Relaxed point defects in TiO2 (P42/mnm)

Each is one defect in a periodic cell, named by the atoms that it adds and removes. Nearby atoms may have rearranged, and its site needn't be the most stable one. Unless it was free, the lattice is the bulk crystal's, which may come from another functional.

One O vacancy (O63Ti32, net moment 2 μB), relaxed in r2SCAN+U:
95
Lattice="0 9.1934 -5.9336 9.1934 0 -5.9336 0 -9.1934 -5.9336" pbc="T T T"
O 8.335 0.924 -16.356
O 7.785 -1.409 -14.866
O 8.305 -3.699 -13.357
O 5.494 -0.888 -13.357
O 8.292 0.898 -13.374
Ti 6.891 2.277 -13.351
O 8.272 5.485 -13.355
Ti 6.93 -2.263 -13.336
O 3.649 0.893 -13.34
O 7.768 -5.963 -11.853
O 6.022 -3.172 -11.863
O 3.23 -1.426 -11.853
O 7.794 -1.4 -11.876
Ti 4.576 0.002 -11.867
O 5.973 1.401 -11.879
O 7.773 3.197 -11.874
Ti 4.608 4.608 -11.86
Ti 9.187 4.585 -11.87
Ti 6.9 -6.899 -10.388
O 5.513 -5.478 -10.377
O 3.716 -3.68 -10.377
O 8.312 -3.688 -10.381
Ti 2.295 -2.294 -10.388
Ti 6.926 -2.268 -10.413
O 0.924 -0.859 -10.422
O 5.505 -0.881 -10.381
O 3.658 0.895 -10.393
O 8.24 0.898 -10.426
Ti 6.899 2.272 -10.388
O 5.464 3.682 -10.385
O 3.682 5.464 -10.385
O 8.274 5.483 -10.379
Ti 6.858 6.858 -10.33
Ti 2.443 2.443 -10.195
O 3.236 -5.957 -8.979
O 1.403 1.403 -8.971
O 5.985 -7.801 -8.912
O 7.785 -5.996 -8.899
Ti 9.178 -4.602 -8.895
Ti 4.646 -4.548 -8.917
O 1.393 -3.208 -8.912
O 5.999 -3.195 -8.926
O 3.198 -1.409 -8.899
O 7.783 -1.41 -8.862
Ti 4.591 -0.016 -8.895
Ti 0.056 0.056 -8.89
O 5.998 1.389 -8.88
O 7.787 3.191 -8.905
Ti 4.648 4.648 -8.882
Ti 9.181 4.589 -8.906
O 1.389 5.998 -8.88
O 6.002 6.002 -8.883
O 3.254 3.254 -8.845
Ti 2.438 -6.755 -7.622
Ti 6.851 -2.343 -7.476
O 0.893 -5.545 -7.407
O 5.463 -5.515 -7.422
O 3.679 -3.73 -7.422
Ti 2.277 -2.302 -7.418
O 0.898 -0.902 -7.441
O 5.485 -0.922 -7.422
O 3.702 0.881 -7.412
Ti 2.286 2.286 -7.372
Ti 6.911 2.285 -7.414
O 0.881 3.702 -7.412
O 5.51 3.717 -7.411
O 3.717 5.51 -7.411
Ti 2.285 6.911 -7.414
O 8.363 0.988 -7.288
O 3.083 -6.111 -5.937
Ti 0.002 -4.618 -5.933
O 1.401 -3.22 -5.945
O 5.962 -3.231 -5.934
O 7.729 -1.464 -5.94
O 3.197 -1.421 -5.941
Ti 8.996 -0.198 -5.938
Ti 0 0 -5.882
Ti 4.585 -0.007 -5.936
O 1.355 1.355 -5.899
O 5.995 1.389 -5.93
O 3.228 3.228 -5.883
Ti 4.599 4.599 -5.937
O 1.389 5.995 -5.93
Ti 2.273 2.273 -4.556
O 0.895 -5.535 -4.459
Ti 2.272 -2.294 -4.454
O 0.898 -0.954 -4.492
O 3.694 0.881 -4.46
O 0.881 3.694 -4.46
O 5.483 -0.92 -4.446
O 3.191 -1.406 -2.971
Ti 4.589 -0.013 -2.973
Ti 0.033 0.033 -2.936
O 1.438 1.438 -2.948
O 0.988 -0.831 -1.355
